Relaxed crystal structures

AgAlGeSe4 (I-4), relaxed in r2SCAN:
{"group": "I-4", "cell": {"a": 5.97, "c": 10.256}, "sites": [["Ag", "2a", 0, 0, 0], ["Al", "2b", 0, 0, 0.5], ["Ge", "2c", 0, 0.5, 0.25], ["Se", "8g", 0.2614, 0.2735, 0.1352]]}

AuAlGeSe4 (I-4), relaxed in r2SCAN:
{"group": "I-4", "cell": {"a": 5.798, "c": 10.595}, "sites": [["Au", "2a", 0, 0, 0], ["Al", "2b", 0, 0, 0.5], ["Ge", "2c", 0, 0.5, 0.25], ["Se", "8g", 0.2648, 0.2636, 0.1357]]}

AuAlSiSe4 (I-4), relaxed in r2SCAN:
{"group": "I-4", "cell": {"a": 5.692, "c": 10.473}, "sites": [["Au", "2a", 0, 0, 0], ["Si", "2b", 0, 0, 0.5], ["Al", "2c", 0, 0.5, 0.25], ["Se", "8g", 0.2823, 0.2661, 0.1337]]}

AuAlGeSe4 (Pc), relaxed in r2SCAN:
{"group": "Pn", "cell": {"a": 8.411, "b": 6.664, "c": 6.489, "beta": 90.26}, "sites": [["Au", "2a", 0, 0.9057, 0], ["Al", "2a", 0.5681, 0.8169, -0.0341], ["Ge", "2a", 0.3253, 0.333, -0.0267], ["Se", "2a", 0.0685, 0.8317, 0.3745], ["Se", "2a", 0.5738, 0.7684, 0.3377], ["Se", "2a", 0.307, 0.3426, 0.3443], ["Se", "2a", 0.8297, 0.3346, 0.3473]]}

AgAlSiTe4 (Pc), relaxed in r2SCAN:
{"group": "Pn", "cell": {"a": 8.816, "b": 7.216, "c": 7.007, "beta": 90.08}, "sites": [["Ag", "2a", 0, 0.8335, 0], ["Al", "2a", 0.494, 0.8165, -0.0031], ["Si", "2a", 0.2464, 0.3211, -0.0022], ["Te", "2a", -0.0066, 0.831, 0.3975], ["Te", "2a", 0.4958, 0.799, 0.3761], ["Te", "2a", 0.2391, 0.3421, 0.36], ["Te", "2a", 0.7549, 0.3546, 0.356]]}

AuAlGeSe4 (C2), relaxed in r2SCAN:
{"group": "C2", "cell": {"a": 11.646, "b": 6.222, "c": 6.54, "beta": 125.17}, "sites": [["Au", "2b", 0, 0.25, 0.5], ["Al", "2a", 0, -0.0065, 0], ["Ge", "2a", 0, 0.5141, 0], ["Se", "4c", 0.141, 0.2565, -0.0457], ["Se", "4c", 0.1261, 0.748, 0.3401]]}

AuAlGeSe4 (Pccm), relaxed in r2SCAN:
{"group": "Pccm", "cell": {"a": 6.623, "b": 9.557, "c": 6.192}, "sites": [["Au", "2d", 0.5, 0, 0], ["Al", "2e", 0, 0, 0.25], ["Ge", "2h", 0.5, 0.5, 0.25], ["Se", "4q", 0.1916, 0.1424, 0], ["Se", "4q", 0.7003, 0.3733, 0]]}
